Relaxed structures from a DFT study of Ta on Mo's site beside an adatom of H in free-standing monolayer 2H-MoS2

They can include metastable forms and reference structures, such as a clean host or a free molecule. Learned potentials proposed many of the starting structures, and made any amorphous part.

A slab (HMo35S72Ta, charge -2), relaxed in HSE06:
109
Lattice="18.902 0 0 -9.451 16.3696 0 0 0 19" pbc="T T F"
S 15.751 1.865 7.332
S 4.661 15.418 7.319
S 0.007 1.825 7.418
S 3.144 1.818 7.422
S 6.292 1.818 7.399
S 9.44 1.819 7.378
S 12.592 1.824 7.359
S -1.57 4.557 7.394
S 1.575 4.551 7.412
S 4.72 4.551 7.407
S 7.869 4.553 7.395
S 11.022 4.558 7.381
S 14.176 4.57 7.372
S -3.148 7.286 7.391
S 0.001 7.28 7.402
S 3.149 7.283 7.408
S 6.297 7.285 7.408
S 9.447 7.286 7.401
S 12.601 7.285 7.392
S -4.725 10.007 7.4
S -1.577 10.004 7.396
S 1.572 10.001 7.401
S 4.73 10.015 7.415
S 7.872 10.016 7.42
S 11.026 10.01 7.41
S -6.304 12.73 7.417
S -3.156 12.729 7.399
S -0.01 12.723 7.387
S 3.143 12.718 7.389
S 6.322 12.741 7.441
S -7.869 15.448 7.439
S 1.547 15.448 7.364
S 7.871 15.416 7.423
S -4.727 15.456 7.407
S -1.585 15.454 7.387
S 9.441 12.745 7.457
Mo 15.671 0.018 8.79
Mo 7.875 2.729 8.936
Mo 11.022 2.731 8.915
Mo 14.176 2.742 8.899
Mo 17.31 2.743 8.94
Mo -3.153 5.468 8.933
Mo 6.299 5.461 8.949
Mo 9.45 5.459 8.937
Mo 12.602 5.46 8.929
Mo -4.723 8.187 8.942
Mo -1.577 8.19 8.945
Mo 11.031 8.184 8.948
Mo -3.148 10.911 8.946
Mo -0.005 10.913 8.944
Mo -1.576 13.638 8.939
Mo 1.562 13.637 8.927
Mo 4.701 13.653 8.93
Mo -3.144 16.365 8.945
Mo -0.006 16.366 8.925
Mo 3.128 16.36 8.893
Mo 3.179 0.002 8.97
Mo 1.586 2.747 8.97
Mo 4.728 2.732 8.955
Mo -0.004 5.468 8.952
Mo 3.149 5.468 8.956
Mo 1.57 8.19 8.953
Mo 4.722 8.191 8.956
Mo 7.875 8.188 8.956
Mo -6.29 10.908 8.958
Mo 3.139 10.913 8.951
Mo 6.298 10.915 8.974
Mo 9.457 10.901 8.97
Mo -7.856 13.615 8.991
Mo -4.718 13.636 8.957
Mo 7.896 13.64 9.045
Ta 9.431 16.357 9.038
S 12.606 1.812 10.44
S 15.741 1.762 10.429
S 4.739 15.493 10.436
S 3.16 1.827 10.51
S 6.31 1.818 10.491
S 9.459 1.817 10.471
S -0.011 1.886 10.545
S 7.88 4.545 10.486
S 11.031 4.539 10.473
S 14.177 4.537 10.471
S -1.592 4.553 10.488
S 1.574 4.568 10.506
S 4.727 4.553 10.499
S -3.152 7.275 10.489
S -0.007 7.282 10.499
S 3.146 7.284 10.502
S 6.299 7.276 10.5
S 9.455 7.27 10.492
S 12.607 7.267 10.487
S -4.715 9.996 10.498
S -1.575 10.005 10.494
S 1.565 10.009 10.499
S 4.712 10.008 10.506
S 7.875 9.998 10.515
S 11.04 9.989 10.507
S -6.273 12.713 10.52
S -3.139 12.728 10.496
S -0.001 12.735 10.485
S 3.137 12.746 10.482
S 6.255 12.732 10.523
S 9.478 12.696 10.54
S -4.7 15.456 10.507
S -1.565 15.458 10.484
S 1.577 15.462 10.466
S -7.808 15.439 10.557
S 8.007 15.331 10.834
H 8.954 14.748 11.681

A slab (HMo35S72Ta, charge -2), relaxed in HSE06:
109
Lattice="18.902 0 0 -9.451 16.3696 0 0 0 19" pbc="T T F"
S 7.83 9.982 7.345
S 11.073 9.982 7.345
S 3.149 1.816 7.427
S 6.297 1.809 7.416
S 9.451 1.808 7.41
S 12.605 1.809 7.416
S 15.754 1.816 7.427
S 0 1.853 7.409
S 4.718 4.544 7.405
S 7.87 4.537 7.395
S 11.032 4.537 7.395
S 14.184 4.544 7.405
S -1.575 4.557 7.411
S 1.575 4.557 7.411
S -3.141 7.281 7.404
S 0 7.283 7.411
S 3.142 7.281 7.404
S 6.283 7.266 7.385
S 9.451 7.265 7.374
S 12.619 7.266 7.385
S -4.716 10.009 7.408
S -1.573 10.009 7.418
S 1.573 10.009 7.418
S 4.716 10.009 7.408
S -3.16 12.733 7.433
S 0 12.73 7.425
S 3.161 12.733 7.433
S -7.85 15.423 7.446
S -4.722 15.449 7.432
S 4.723 15.449 7.432
S 7.851 15.423 7.446
S -1.575 15.451 7.423
S 1.576 15.451 7.423
S -6.322 12.741 7.456
S 6.322 12.741 7.456
S 9.451 12.767 7.456
Mo 9.451 10.862 8.811
Mo 6.299 5.457 8.942
Mo 9.451 5.452 8.93
Mo 12.604 5.457 8.942
Mo -4.721 8.183 8.946
Mo 4.721 8.183 8.946
Mo 7.867 8.178 8.913
Mo 11.035 8.178 8.913
Ta 0 0.015 8.998
Mo 3.18 0.009 8.982
Mo 15.723 0.009 8.982
Mo 4.728 2.734 8.961
Mo 7.876 2.726 8.952
Mo 11.026 2.726 8.952
Mo 14.174 2.734 8.961
Mo -1.587 2.756 8.97
Mo 1.587 2.756 8.97
Mo -3.149 5.468 8.955
Mo 0 5.469 8.96
Mo 3.15 5.468 8.955
Mo -1.573 8.189 8.96
Mo 1.574 8.188 8.96
Mo -3.148 10.907 8.968
Mo 0 10.911 8.97
Mo 3.148 10.907 8.969
Mo 6.301 10.894 8.952
Mo 12.601 10.894 8.952
Mo -4.726 13.64 8.989
Mo -1.574 13.636 8.974
Mo 1.574 13.636 8.974
Mo 4.726 13.64 8.989
Mo -3.144 16.363 8.971
Mo 0 16.365 8.965
Mo 3.144 16.363 8.971
Mo 7.898 13.629 9.054
Mo 11.004 13.629 9.053
S 3.159 1.838 10.515
S 6.306 1.825 10.506
S 9.451 1.823 10.502
S 12.597 1.825 10.506
S 15.744 1.838 10.515
S 0 1.883 10.548
S -1.581 4.57 10.511
S 1.581 4.57 10.511
S 4.731 4.558 10.499
S 7.88 4.555 10.487
S 11.023 4.555 10.487
S 14.172 4.558 10.499
S -3.155 7.281 10.502
S 0 7.282 10.509
S 3.155 7.281 10.502
S 6.31 7.282 10.483
S 9.451 7.282 10.458
S 12.592 7.282 10.483
S -4.733 9.99 10.502
S -1.575 9.999 10.516
S 1.575 9.998 10.516
S 4.734 9.99 10.502
S 7.923 10.013 10.453
S 10.979 10.013 10.453
S -6.285 12.693 10.538
S -3.147 12.722 10.523
S 0 12.727 10.52
S 3.147 12.722 10.523
S 6.285 12.693 10.539
S -4.71 15.463 10.532
S -1.57 15.458 10.518
S 1.57 15.458 10.518
S 4.71 15.463 10.532
S -7.828 15.48 10.57
S 7.828 15.48 10.57
S 9.451 12.918 10.807
H 9.453 14.03 11.655

A slab (HMo35S72Ta, charge -1, net moment 1 μB), relaxed in HSE06:
109
Lattice="18.902 0 0 -9.451 16.3696 0 0 0 19" pbc="T T F"
S 3.152 1.82 7.417
S 6.301 1.814 7.407
S 9.451 1.814 7.403
S 12.601 1.814 7.407
S 15.75 1.82 7.417
S 0 1.855 7.397
S 4.721 4.549 7.4
S 7.873 4.543 7.393
S 11.03 4.543 7.393
S 14.181 4.549 7.4
S -1.577 4.56 7.404
S 1.577 4.56 7.404
S -3.145 7.285 7.403
S 0 7.285 7.406
S 3.146 7.285 7.403
S 6.287 7.271 7.391
S 9.451 7.272 7.386
S 12.615 7.271 7.391
S -4.719 10.013 7.413
S -1.573 10.012 7.413
S 1.574 10.012 7.413
S 4.719 10.013 7.413
S 7.844 9.992 7.372
S 11.058 9.992 7.372
S -6.305 12.739 7.444
S -3.151 12.735 7.423
S 0 12.734 7.416
S 3.151 12.735 7.423
S 6.305 12.739 7.444
S -7.843 15.43 7.424
S 7.843 15.43 7.424
S -4.716 15.455 7.422
S -1.573 15.456 7.413
S 1.573 15.456 7.413
S 4.716 15.455 7.422
S 9.451 12.744 7.478
Mo 7.877 2.73 8.947
Mo 11.025 2.73 8.947
Mo -3.15 5.469 8.95
Mo 3.15 5.469 8.95
Mo 6.299 5.458 8.942
Mo 9.451 5.455 8.935
Mo 12.603 5.458 8.942
Mo -4.722 8.186 8.95
Mo 4.722 8.186 8.95
Mo 7.866 8.177 8.93
Mo 11.036 8.177 8.93
Mo 9.451 10.851 8.881
Ta 0 0.01 8.978
Mo 3.18 0.011 8.972
Mo 6.311 -0.001 8.962
Mo 9.451 0 8.958
Mo 12.592 -0.001 8.962
Mo 15.722 0.011 8.972
Mo 4.73 2.735 8.953
Mo 14.172 2.735 8.953
Mo -1.588 2.755 8.959
Mo 1.588 2.755 8.959
Mo 0 5.469 8.953
Mo -1.574 8.192 8.956
Mo 1.574 8.192 8.956
Mo -6.292 10.912 8.967
Mo -3.145 10.914 8.965
Mo 0 10.916 8.963
Mo 3.145 10.914 8.965
Mo 6.293 10.912 8.967
Mo -7.861 13.636 9.022
Mo -4.717 13.642 8.979
Mo -1.571 13.642 8.966
Mo 1.572 13.642 8.966
Mo 4.717 13.642 8.979
Mo 7.861 13.636 9.022
S 3.159 1.839 10.504
S 6.307 1.827 10.5
S 9.451 1.826 10.497
S 12.596 1.827 10.5
S 15.743 1.839 10.504
S 0 1.877 10.533
S -1.58 4.568 10.503
S 1.58 4.568 10.503
S 4.729 4.557 10.495
S 7.878 4.553 10.488
S 11.024 4.553 10.488
S 14.174 4.557 10.495
S -3.151 7.281 10.5
S 0 7.282 10.503
S 3.152 7.281 10.5
S 6.303 7.274 10.489
S 9.451 7.276 10.474
S 12.599 7.274 10.489
S -4.721 9.995 10.508
S -1.572 10.003 10.511
S 1.573 10.003 10.511
S 4.721 9.995 10.508
S 7.888 9.993 10.48
S 11.014 9.993 10.48
S -6.273 12.711 10.535
S -3.139 12.729 10.518
S 0 12.732 10.513
S 3.139 12.729 10.518
S 6.274 12.711 10.535
S -4.705 15.468 10.521
S -1.568 15.463 10.51
S 1.569 15.463 10.51
S 4.705 15.468 10.521
S -7.825 15.478 10.551
S 7.825 15.478 10.551
S 9.451 12.857 10.703
H 9.451 13.878 11.628

A slab (HMo35S72Ta, charge +1, net moment 1 μB), relaxed in rev-vdW-DF2:
109
Lattice="19.0201 0 0 -9.5101 16.4719 0 0 0 19" pbc="T T F"
S 6.342 1.833 7.736
S 9.514 1.829 7.74
S -1.594 4.58 7.749
S 1.587 4.594 7.739
S 4.757 4.576 7.737
S 7.923 4.574 7.736
S 11.094 4.573 7.74
S -3.172 7.323 7.737
S 0 7.324 7.737
S 3.17 7.326 7.737
S 6.34 7.322 7.737
S 9.508 7.317 7.737
S 12.677 7.316 7.737
S -4.754 10.062 7.735
S -1.585 10.067 7.735
S 1.587 10.071 7.737
S 4.756 10.066 7.747
S 11.093 10.064 7.743
S -3.168 12.811 7.737
S 0.006 12.812 7.739
S -4.741 15.55 7.739
S -1.581 15.555 7.738
S 3.164 1.831 7.753
S 12.679 1.826 7.76
S 15.843 1.81 7.793
S -0.002 1.86 7.755
S 14.263 4.566 7.751
S 7.917 10.063 7.751
S -6.347 12.804 7.751
S 3.175 12.814 7.756
S 6.34 12.809 7.776
S 9.496 12.806 7.775
S -7.908 15.547 7.757
S 7.885 15.533 7.805
S 1.59 15.56 7.751
S 4.763 15.565 7.794
Mo 6.347 0.005 9.306
Mo 9.506 0 9.311
Mo 12.665 0.003 9.338
Mo 4.753 2.744 9.308
Mo 7.928 2.743 9.306
Mo 11.089 2.749 9.317
Mo 14.25 2.749 9.337
Mo -1.593 2.767 9.335
Mo 1.598 2.789 9.322
Mo -3.174 5.503 9.314
Mo -0.003 5.498 9.311
Mo 3.177 5.497 9.307
Mo 6.339 5.495 9.305
Mo 9.506 5.487 9.306
Mo 12.677 5.49 9.31
Mo -1.585 8.238 9.305
Mo 1.584 8.243 9.306
Mo 4.752 8.232 9.309
Mo 7.924 8.227 9.31
Mo 11.094 8.232 9.307
Mo 14.263 8.234 9.305
Mo -6.332 10.969 9.311
Mo -3.17 10.982 9.304
Mo -0.001 10.98 9.306
Mo 3.168 10.976 9.316
Mo 6.332 10.97 9.33
Mo 9.507 10.961 9.323
Mo -4.752 13.72 9.311
Mo -1.58 13.723 9.306
Mo 1.582 13.727 9.318
Mo 4.748 13.716 9.343
Mo 11.098 13.711 9.332
Mo -6.301 16.462 9.318
Ta -0.007 0.014 9.35
Mo 15.833 0.001 9.387
Mo 7.914 13.682 9.371
S 3.177 1.836 10.877
S 6.344 1.833 10.875
S 9.503 1.831 10.881
S 12.658 1.84 10.901
S 0.013 1.892 10.917
S 15.84 1.886 10.913
S -1.591 4.605 10.89
S 1.594 4.608 10.885
S 4.76 4.578 10.874
S 7.922 4.575 10.873
S 11.088 4.582 10.88
S 14.257 4.593 10.887
S -3.172 7.332 10.878
S 0 7.33 10.875
S 3.167 7.325 10.876
S 6.339 7.316 10.878
S 9.511 7.313 10.876
S 12.678 7.321 10.876
S 4.744 10.049 10.888
S 7.922 10.043 10.89
S -4.748 10.06 10.877
S -1.587 10.067 10.873
S 1.579 10.065 10.879
S 11.104 10.05 10.881
S -6.327 12.794 10.885
S -3.164 12.807 10.876
S -0.004 12.806 10.879
S 3.151 12.796 10.894
S 6.317 12.774 10.92
S 9.53 12.762 10.907
S -7.866 15.543 10.91
S -4.728 15.549 10.883
S 4.683 15.529 10.926
S -1.586 15.554 10.876
S 1.56 15.554 10.891
S 8.052 15.444 11.062
H 6.741 16.023 11.265

A slab (HMo35S72Ta), relaxed in rev-vdW-DF2:
109
Lattice="19.0201 0 0 -9.5101 16.4719 0 0 0 19" pbc="T T F"
S 3.176 1.834 7.309
S 6.343 1.831 7.302
S 9.509 1.831 7.304
S 12.675 1.831 7.312
S 15.838 1.841 7.315
S 0.006 1.878 7.284
S -1.589 4.587 7.306
S 1.592 4.59 7.302
S 4.757 4.578 7.302
S 7.925 4.575 7.303
S 11.093 4.575 7.305
S 14.261 4.579 7.308
S -3.17 7.325 7.302
S 0.001 7.326 7.301
S 3.171 7.325 7.301
S 6.34 7.32 7.304
S 9.509 7.319 7.305
S 12.68 7.321 7.304
S -4.751 10.064 7.302
S -1.583 10.068 7.301
S 1.586 10.068 7.301
S 4.752 10.061 7.305
S 7.923 10.061 7.312
S 11.097 10.061 7.307
S -6.332 12.802 7.306
S -3.165 12.81 7.301
S 0.002 12.811 7.301
S 3.169 12.811 7.308
S 6.332 12.793 7.308
S 9.513 12.796 7.314
S -7.881 15.538 7.284
S 7.899 15.542 7.346
S -4.739 15.555 7.302
S -1.581 15.555 7.301
S 1.579 15.557 7.305
S 4.735 15.559 7.308
Ta 0.059 0.034 8.872
Mo 3.199 -0.001 8.875
Mo 9.507 0 8.872
Mo 15.787 0.024 8.89
Mo 4.761 2.749 8.871
Mo 7.925 2.746 8.871
Mo 11.089 2.747 8.875
Mo -1.597 2.765 8.878
Mo 1.599 2.771 8.875
Mo 14.256 2.755 8.881
Mo -3.173 5.501 8.873
Mo 0.003 5.5 8.872
Mo 3.174 5.5 8.871
Mo 6.34 5.491 8.871
Mo 9.508 5.49 8.872
Mo 12.676 5.493 8.873
Mo -4.753 8.237 8.871
Mo -1.584 8.24 8.87
Mo 1.586 8.24 8.87
Mo 4.754 8.234 8.872
Mo 7.924 8.23 8.875
Mo 11.095 8.231 8.873
Mo -6.332 10.974 8.873
Mo -3.166 10.98 8.87
Mo 0.001 10.982 8.87
Mo 3.168 10.978 8.873
Mo 6.329 10.968 8.88
Mo 9.514 10.969 8.881
Mo -7.914 13.706 8.878
Mo -4.745 13.724 8.872
Mo -1.581 13.725 8.87
Mo 1.581 13.726 8.873
Mo 4.751 13.724 8.879
Mo 7.914 13.659 8.889
Mo -3.16 16.47 8.871
Mo 3.153 16.469 8.881
S 3.18 1.836 10.438
S 6.343 1.83 10.439
S 9.505 1.83 10.441
S 12.667 1.835 10.446
S -1.587 4.593 10.442
S 1.593 4.595 10.442
S 4.757 4.579 10.439
S 7.924 4.575 10.439
S 11.091 4.578 10.442
S 14.26 4.588 10.444
S -3.168 7.328 10.441
S 0.001 7.328 10.439
S 3.169 7.325 10.44
S 6.338 7.317 10.441
S 9.51 7.317 10.442
S 12.681 7.322 10.441
S -4.748 10.064 10.441
S -1.583 10.068 10.438
S 1.583 10.066 10.44
S 4.745 10.055 10.445
S 7.923 10.053 10.446
S 11.104 10.056 10.443
S -6.326 12.801 10.442
S -3.164 12.809 10.439
S -0.001 12.809 10.44
S 3.163 12.807 10.442
S 7.901 15.542 10.355
S -4.734 15.554 10.442
S -1.582 15.554 10.44
S 1.57 15.554 10.445
S 0.01 1.886 10.465
S 15.838 1.858 10.451
S 6.318 12.781 10.456
S 9.528 12.787 10.45
S -7.872 15.537 10.465
S 4.718 15.552 10.456
H 7.792 15.48 11.716

A slab (HMo35S72Ta, charge -1, net moment 1 μB), relaxed in r2SCAN+rVV10:
109
Lattice="19.0338 0 0 -9.5169 16.4837 0 0 0 19" pbc="T T F"
S 3.174 1.831 7.403
S 6.344 1.825 7.395
S 9.517 1.825 7.392
S 12.69 1.825 7.395
S 15.86 1.831 7.403
S 0 1.86 7.387
S -1.587 4.589 7.392
S 1.587 4.589 7.392
S 4.754 4.578 7.389
S 7.928 4.573 7.384
S 11.106 4.573 7.384
S 14.28 4.578 7.39
S -3.168 7.333 7.391
S 0 7.334 7.394
S 3.168 7.333 7.391
S 6.333 7.321 7.382
S 9.517 7.321 7.377
S 12.701 7.321 7.382
S -4.754 10.08 7.401
S -1.585 10.079 7.4
S 1.585 10.079 7.4
S 4.755 10.08 7.401
S 7.906 10.061 7.365
S 11.128 10.061 7.365
S -6.35 12.825 7.429
S -3.174 12.821 7.409
S 0 12.82 7.403
S 3.174 12.821 7.409
S 6.35 12.825 7.429
S -7.903 15.542 7.412
S 7.904 15.542 7.412
S -4.751 15.561 7.408
S -1.584 15.562 7.4
S 1.584 15.562 7.4
S 4.751 15.561 7.408
S 9.517 12.83 7.464
Mo 7.932 2.746 8.945
Mo 11.102 2.746 8.945
Mo 4.762 2.751 8.949
Mo 14.272 2.751 8.949
Mo -3.172 5.504 8.947
Mo 0 5.505 8.949
Mo 3.172 5.504 8.947
Mo 6.343 5.494 8.94
Mo 9.517 5.491 8.934
Mo 12.691 5.494 8.94
Mo -4.756 8.241 8.947
Mo 4.756 8.241 8.947
Mo 7.923 8.233 8.93
Mo 11.111 8.233 8.93
Mo 9.517 10.931 8.886
Ta 0 0.008 8.972
Mo 3.199 0.008 8.966
Mo 15.835 0.008 8.966
Mo -1.597 2.769 8.954
Mo 1.597 2.769 8.954
Mo -1.585 8.247 8.952
Mo 1.585 8.247 8.952
Mo -6.34 10.985 8.962
Mo -3.168 10.988 8.96
Mo 0 10.989 8.958
Mo 3.168 10.988 8.96
Mo 6.34 10.986 8.962
Mo -7.918 13.733 9.013
Mo -4.752 13.735 8.973
Mo -1.583 13.735 8.96
Mo 1.583 13.735 8.96
Mo 4.752 13.735 8.973
Mo 7.918 13.733 9.013
Mo -3.164 16.48 8.957
Mo 0 16.481 8.953
Mo 3.164 16.48 8.958
S 3.18 1.848 10.509
S 6.349 1.836 10.505
S 9.517 1.835 10.502
S 12.685 1.836 10.505
S 15.854 1.848 10.509
S 0 1.88 10.533
S -1.59 4.596 10.507
S 1.59 4.596 10.507
S 4.761 4.585 10.5
S 7.933 4.581 10.494
S 11.101 4.581 10.494
S 14.273 4.585 10.5
S -3.173 7.33 10.505
S 0 7.331 10.507
S 3.173 7.33 10.505
S 6.347 7.323 10.496
S 9.517 7.323 10.482
S 12.687 7.323 10.496
S -4.756 10.064 10.512
S -1.584 10.071 10.514
S 1.584 10.071 10.514
S 4.756 10.064 10.512
S 7.942 10.062 10.488
S 11.092 10.062 10.488
S -6.321 12.801 10.538
S -3.162 12.816 10.52
S 0 12.818 10.516
S 3.163 12.816 10.52
S 6.321 12.801 10.538
S -7.887 15.585 10.55
S -4.74 15.573 10.524
S -1.58 15.568 10.514
S 1.58 15.568 10.514
S 4.74 15.573 10.524
S 7.887 15.585 10.55
S 9.517 12.934 10.693
H 9.517 13.955 11.635

A slab (HMo35S72Ta, charge -1, net moment 1 μB), relaxed in rev-vdW-DF2:
109
Lattice="19.0201 0 0 -9.5101 16.4719 0 0 0 19" pbc="T T F"
S 3.17 1.829 7.383
S 6.339 1.824 7.375
S 9.51 1.824 7.371
S 12.681 1.824 7.375
S 15.85 1.829 7.383
S 0 1.861 7.366
S -1.586 4.587 7.372
S 1.586 4.587 7.372
S 4.751 4.575 7.37
S 7.922 4.57 7.365
S 11.098 4.57 7.365
S 14.269 4.575 7.37
S -3.167 7.329 7.371
S 0 7.329 7.374
S 3.167 7.329 7.371
S 6.331 7.317 7.364
S 9.51 7.316 7.361
S 12.689 7.317 7.364
S -4.754 10.073 7.381
S -1.584 10.072 7.378
S 1.585 10.072 7.378
S 4.754 10.073 7.381
S 7.909 10.055 7.352
S 11.111 10.055 7.352
S -6.346 12.814 7.405
S -3.173 12.812 7.387
S 0 12.81 7.381
S 3.173 12.812 7.387
S 6.346 12.814 7.405
S 9.51 12.822 7.437
S -7.897 15.53 7.389
S -4.748 15.55 7.386
S 4.748 15.55 7.386
S 7.897 15.53 7.389
S -1.583 15.551 7.378
S 1.583 15.551 7.378
Mo 4.758 2.749 8.941
Mo 7.926 2.743 8.936
Mo 11.094 2.743 8.936
Mo 14.262 2.749 8.941
Mo -1.595 2.768 8.946
Mo 1.595 2.769 8.946
Mo -3.17 5.501 8.939
Mo 0 5.502 8.941
Mo 3.17 5.501 8.939
Mo 6.339 5.49 8.933
Mo 9.51 5.486 8.928
Mo 12.682 5.49 8.933
Mo -4.753 8.236 8.939
Mo -1.584 8.241 8.943
Mo 1.584 8.241 8.943
Mo 4.753 8.236 8.939
Mo 7.919 8.227 8.926
Mo 11.102 8.227 8.926
Mo 9.51 10.935 8.89
Mo 0 10.982 8.948
Mo -3.162 16.468 8.948
Mo 0 16.469 8.944
Mo 3.162 16.468 8.948
Ta 0 0.008 8.963
Mo 3.196 0.006 8.956
Mo 15.824 0.006 8.956
Mo -3.167 10.98 8.95
Mo 3.167 10.98 8.95
Mo 6.341 10.976 8.953
Mo 12.679 10.976 8.953
Mo -7.914 13.723 9.001
Mo -4.749 13.724 8.963
Mo -1.582 13.724 8.95
Mo 1.582 13.724 8.95
Mo 4.749 13.724 8.963
Mo 7.914 13.723 9.001
S 3.176 1.845 10.512
S 6.344 1.834 10.508
S 9.51 1.832 10.506
S 12.676 1.834 10.508
S 15.844 1.845 10.512
S 0 1.88 10.537
S -1.589 4.593 10.511
S 1.589 4.593 10.511
S 4.756 4.581 10.504
S 7.926 4.576 10.499
S 11.094 4.576 10.499
S 14.264 4.581 10.504
S -3.171 7.325 10.509
S 0 7.327 10.511
S 3.171 7.325 10.509
S 6.341 7.318 10.502
S 9.51 7.316 10.491
S 12.679 7.318 10.502
S -4.755 10.059 10.514
S -1.583 10.065 10.517
S 1.583 10.065 10.517
S 4.755 10.059 10.514
S 7.937 10.055 10.497
S 11.083 10.055 10.497
S -6.318 12.793 10.54
S -3.161 12.807 10.522
S 0 12.809 10.518
S 3.161 12.807 10.522
S 6.318 12.793 10.54
S -4.737 15.561 10.526
S -1.579 15.556 10.516
S 1.579 15.556 10.516
S 4.737 15.561 10.526
S -7.882 15.57 10.553
S 7.882 15.57 10.553
S 9.51 12.923 10.679
H 9.51 13.954 11.648

A slab (HMo35S72Ta, charge -2), relaxed in rev-vdW-DF2:
109
Lattice="19.0201 0 0 -9.5101 16.4719 0 0 0 19" pbc="T T F"
S 9.51 7.313 7.346
S 7.894 10.051 7.321
S 11.126 10.051 7.321
S 3.165 1.828 7.395
S 6.335 1.821 7.385
S 9.51 1.821 7.379
S 12.685 1.821 7.384
S 15.855 1.828 7.394
S 0 1.859 7.382
S -1.584 4.585 7.381
S 1.584 4.585 7.382
S 4.747 4.573 7.376
S 7.919 4.567 7.365
S 11.1 4.567 7.365
S 14.273 4.573 7.375
S -3.162 7.327 7.373
S 0 7.328 7.38
S 3.162 7.327 7.373
S 6.325 7.314 7.355
S 12.695 7.314 7.355
S -4.749 10.074 7.375
S -1.582 10.071 7.384
S 1.582 10.071 7.384
S 4.749 10.074 7.375
S -6.361 12.821 7.416
S -3.181 12.812 7.397
S 0 12.81 7.39
S 3.181 12.812 7.397
S 6.361 12.821 7.416
S 9.51 12.846 7.414
S -7.905 15.523 7.414
S -4.754 15.547 7.397
S -1.586 15.549 7.389
S 1.586 15.548 7.389
S 4.754 15.547 7.397
S 7.905 15.523 7.414
Mo 9.511 10.946 8.82
Mo 7.924 2.744 8.941
Mo 11.096 2.744 8.941
Mo 14.265 2.751 8.95
Mo -3.169 5.502 8.944
Mo 0 5.504 8.95
Mo 3.169 5.503 8.944
Mo 6.338 5.492 8.932
Mo 9.51 5.488 8.921
Mo 12.682 5.492 8.932
Mo -4.751 8.236 8.934
Mo -1.583 8.241 8.948
Mo 1.584 8.241 8.948
Mo 4.752 8.237 8.934
Mo 7.918 8.232 8.905
Mo 11.102 8.232 8.905
Mo 6.347 10.965 8.939
Mo 12.673 10.964 8.939
Ta 0 0.013 8.987
Mo 3.195 0.008 8.968
Mo 15.825 0.008 8.967
Mo -1.593 2.772 8.96
Mo 1.593 2.772 8.96
Mo 4.755 2.751 8.95
Mo -3.167 10.975 8.954
Mo 0 10.979 8.956
Mo 3.167 10.975 8.954
Mo -4.757 13.726 8.973
Mo -1.585 13.721 8.959
Mo 1.585 13.721 8.959
Mo 4.757 13.726 8.973
Mo 7.951 13.713 9.034
Mo 11.069 13.713 9.034
Mo -3.166 16.465 8.958
Mo 0 16.467 8.952
Mo 3.165 16.466 8.957
S 3.176 1.848 10.526
S 6.343 1.835 10.515
S 9.51 1.834 10.511
S 12.677 1.835 10.514
S 15.844 1.848 10.525
S -1.59 4.598 10.521
S 1.59 4.599 10.521
S 4.759 4.587 10.509
S 7.928 4.583 10.498
S 11.092 4.583 10.498
S 14.261 4.587 10.509
S -3.175 7.329 10.511
S 0 7.329 10.517
S 3.175 7.329 10.511
S 6.348 7.329 10.494
S 9.51 7.328 10.471
S 12.672 7.329 10.494
S -4.765 10.057 10.509
S -1.584 10.062 10.523
S 1.584 10.062 10.523
S 4.766 10.057 10.509
S 7.968 10.077 10.469
S 11.053 10.077 10.469
S -6.327 12.777 10.544
S -3.168 12.801 10.527
S 0 12.807 10.525
S 3.168 12.802 10.527
S 6.327 12.777 10.545
S -4.742 15.558 10.538
S -1.581 15.554 10.524
S 1.581 15.554 10.524
S 4.742 15.559 10.537
S 0 1.888 10.555
S -7.884 15.572 10.575
S 7.884 15.572 10.575
S 9.51 12.984 10.791
H 9.509 14.113 11.679
